Relaxed structures from a DFT study of Li on Ir's site in Ir (Fm-3m)

They can include metastable forms and reference structures, such as a clean host or a free molecule. Learned potentials proposed many of the starting structures, and made any amorphous part.

A periodic cell (Ir215Li), relaxed in r2SCAN:
216
Lattice="0 11.5368 11.5368 11.5368 0 11.5368 11.5368 11.5368 0" pbc="T T T"
Li 0 0 0
Ir 1.911 1.911 0
Ir 3.851 3.851 0
Ir 5.768 5.768 0
Ir 7.686 7.686 0
Ir 9.626 9.626 0
Ir 1.911 0 1.911
Ir 0 1.911 1.911
Ir 3.841 1.923 1.923
Ir 1.923 3.841 1.923
Ir 5.769 3.846 1.924
Ir 3.846 5.769 1.924
Ir 7.691 5.767 1.924
Ir 5.767 7.691 1.924
Ir 9.614 7.696 1.923
Ir 7.696 9.614 1.923
Ir 11.537 9.626 1.911
Ir 9.626 11.537 1.911
Ir 1.923 1.923 3.841
Ir 5.77 1.924 3.846
Ir 3.843 3.843 3.843
Ir 7.691 3.846 3.846
Ir 1.924 5.769 3.846
Ir 5.768 5.768 3.846
Ir 9.613 5.767 3.846
Ir 3.846 7.691 3.846
Ir 7.694 7.694 3.843
Ir 5.767 9.613 3.846
Ir 9.614 9.614 3.841
Ir 11.537 11.537 3.821
Ir 3.851 0 3.851
Ir 0 3.851 3.851
Ir 11.537 7.686 3.851
Ir 7.686 11.537 3.851
Ir 5.768 0 5.768
Ir 3.846 1.924 5.769
Ir 7.691 1.924 5.767
Ir 1.924 3.846 5.769
Ir 5.768 3.846 5.768
Ir 9.613 3.846 5.767
Ir 0 5.768 5.768
Ir 3.846 5.768 5.768
Ir 7.691 5.768 5.768
Ir 11.537 5.768 5.768
Ir 1.924 7.691 5.767
Ir 5.768 7.691 5.768
Ir 9.613 7.691 5.769
Ir 13.461 7.691 5.769
Ir 3.846 9.613 5.767
Ir 7.691 9.613 5.769
Ir 11.537 9.615 5.764
Ir 15.383 9.613 5.769
Ir 5.768 11.537 5.768
Ir 9.615 11.537 5.764
Ir 13.459 11.537 5.764
Ir 7.691 13.461 5.769
Ir 11.537 13.459 5.764
Ir 9.613 15.383 5.77
Ir 7.686 0 7.686
Ir 5.767 1.924 7.691
Ir 9.614 1.923 7.696
Ir 3.846 3.846 7.691
Ir 7.694 3.843 7.694
Ir 11.537 3.851 7.686
Ir 1.924 5.767 7.691
Ir 5.768 5.768 7.691
Ir 9.613 5.77 7.691
Ir 13.461 5.769 7.691
Ir 0 7.686 7.686
Ir 3.843 7.694 7.694
Ir 7.691 7.691 7.691
Ir 11.537 7.693 7.693
Ir 15.383 7.691 7.691
Ir 1.923 9.614 7.696
Ir 5.77 9.613 7.691
Ir 9.614 9.614 7.691
Ir 13.459 9.614 7.691
Ir 17.304 9.613 7.691
Ir 3.851 11.537 7.686
Ir 7.693 11.537 7.693
Ir 11.537 11.537 7.69
Ir 15.381 11.537 7.693
Ir 5.769 13.461 7.691
Ir 9.614 13.459 7.691
Ir 13.459 13.459 7.691
Ir 7.691 15.383 7.691
Ir 11.537 15.381 7.693
Ir 9.613 17.304 7.691
Ir 9.626 0 9.626
Ir 7.696 1.923 9.614
Ir 11.537 1.911 9.626
Ir 5.767 3.846 9.613
Ir 9.614 3.841 9.614
Ir 3.846 5.767 9.613
Ir 7.691 5.769 9.613
Ir 11.537 5.764 9.615
Ir 15.383 5.77 9.613
Ir 1.923 7.696 9.614
Ir 5.77 7.691 9.613
Ir 9.614 7.691 9.614
Ir 13.459 7.691 9.614
Ir 17.304 7.691 9.613
Ir 0 9.626 9.626
Ir 3.841 9.614 9.614
Ir 7.691 9.614 9.614
Ir 11.537 9.614 9.614
Ir 15.383 9.614 9.614
Ir 1.911 11.537 9.626
Ir 5.764 11.537 9.615
Ir 9.614 11.537 9.614
Ir 13.46 11.537 9.614
Ir 17.309 11.537 9.615
Ir 7.691 13.459 9.614
Ir 11.537 13.46 9.614
Ir 15.383 13.459 9.614
Ir 5.77 15.383 9.613
Ir 9.614 15.383 9.614
Ir 13.459 15.383 9.614
Ir 7.691 17.304 9.613
Ir 11.537 17.309 9.615
Ir 9.626 1.911 11.537
Ir 11.537 3.821 11.537
Ir 7.686 3.851 11.537
Ir 5.768 5.768 11.537
Ir 9.615 5.764 11.537
Ir 13.459 5.764 11.537
Ir 3.851 7.686 11.537
Ir 7.693 7.693 11.537
Ir 11.537 7.69 11.537
Ir 15.381 7.693 11.537
Ir 1.911 9.626 11.537
Ir 5.764 9.615 11.537
Ir 9.614 9.614 11.537
Ir 13.46 9.614 11.537
Ir 17.309 9.615 11.537
Ir 3.821 11.537 11.537
Ir 7.69 11.537 11.537
Ir 11.537 11.537 11.537
Ir 15.384 11.537 11.537
Ir 19.252 11.537 11.537
Ir 5.764 13.459 11.537
Ir 9.614 13.46 11.537
Ir 13.46 13.46 11.537
Ir 17.309 13.459 11.537
Ir 7.693 15.381 11.537
Ir 11.537 15.384 11.537
Ir 15.381 15.381 11.537
Ir 9.615 17.309 11.537
Ir 13.459 17.309 11.537
Ir 11.537 19.252 11.537
Ir 7.691 5.769 13.461
Ir 11.537 5.764 13.459
Ir 5.77 7.691 13.461
Ir 9.614 7.691 13.459
Ir 13.459 7.691 13.459
Ir 7.691 9.614 13.459
Ir 11.537 9.614 13.46
Ir 15.383 9.614 13.459
Ir 5.764 11.537 13.459
Ir 9.614 11.537 13.46
Ir 13.46 11.537 13.46
Ir 17.309 11.537 13.459
Ir 7.691 13.459 13.459
Ir 11.537 13.46 13.46
Ir 15.383 13.459 13.459
Ir 19.233 13.459 13.459
Ir 9.614 15.383 13.459
Ir 13.459 15.383 13.459
Ir 17.304 15.383 13.461
Ir 21.151 15.378 13.459
Ir 11.537 17.309 13.459
Ir 15.383 17.304 13.461
Ir 13.459 19.233 13.459
Ir 15.378 21.151 13.459
Ir 9.613 5.77 15.383
Ir 7.691 7.691 15.383
Ir 11.537 7.693 15.381
Ir 5.77 9.613 15.383
Ir 9.614 9.614 15.383
Ir 13.459 9.614 15.383
Ir 7.693 11.537 15.381
Ir 11.537 11.537 15.384
Ir 15.381 11.537 15.381
Ir 9.614 13.459 15.383
Ir 13.459 13.459 15.383
Ir 17.304 13.461 15.383
Ir 21.151 13.459 15.378
Ir 11.537 15.381 15.381
Ir 15.383 15.383 15.383
Ir 19.231 15.38 15.38
Ir 13.461 17.304 15.383
Ir 17.305 17.305 15.383
Ir 15.38 19.231 15.38
Ir 13.459 21.151 15.378
Ir 9.613 7.691 17.304
Ir 7.691 9.613 17.304
Ir 11.537 9.615 17.309
Ir 9.615 11.537 17.309
Ir 13.459 11.537 17.309
Ir 11.537 13.459 17.309
Ir 15.383 13.461 17.304
Ir 13.461 15.383 17.304
Ir 17.305 15.383 17.305
Ir 15.383 17.305 17.305
Ir 19.228 17.305 17.305
Ir 17.305 19.228 17.305
Ir 13.459 13.459 19.233
Ir 15.38 15.38 19.231
Ir 17.305 17.305 19.228
Ir 19.231 19.231 19.231
Ir 21.151 21.151 19.233
Ir 11.537 11.537 19.252
Ir 15.378 13.459 21.151
Ir 13.459 15.378 21.151
Ir 21.151 19.233 21.151
Ir 19.233 21.151 21.151
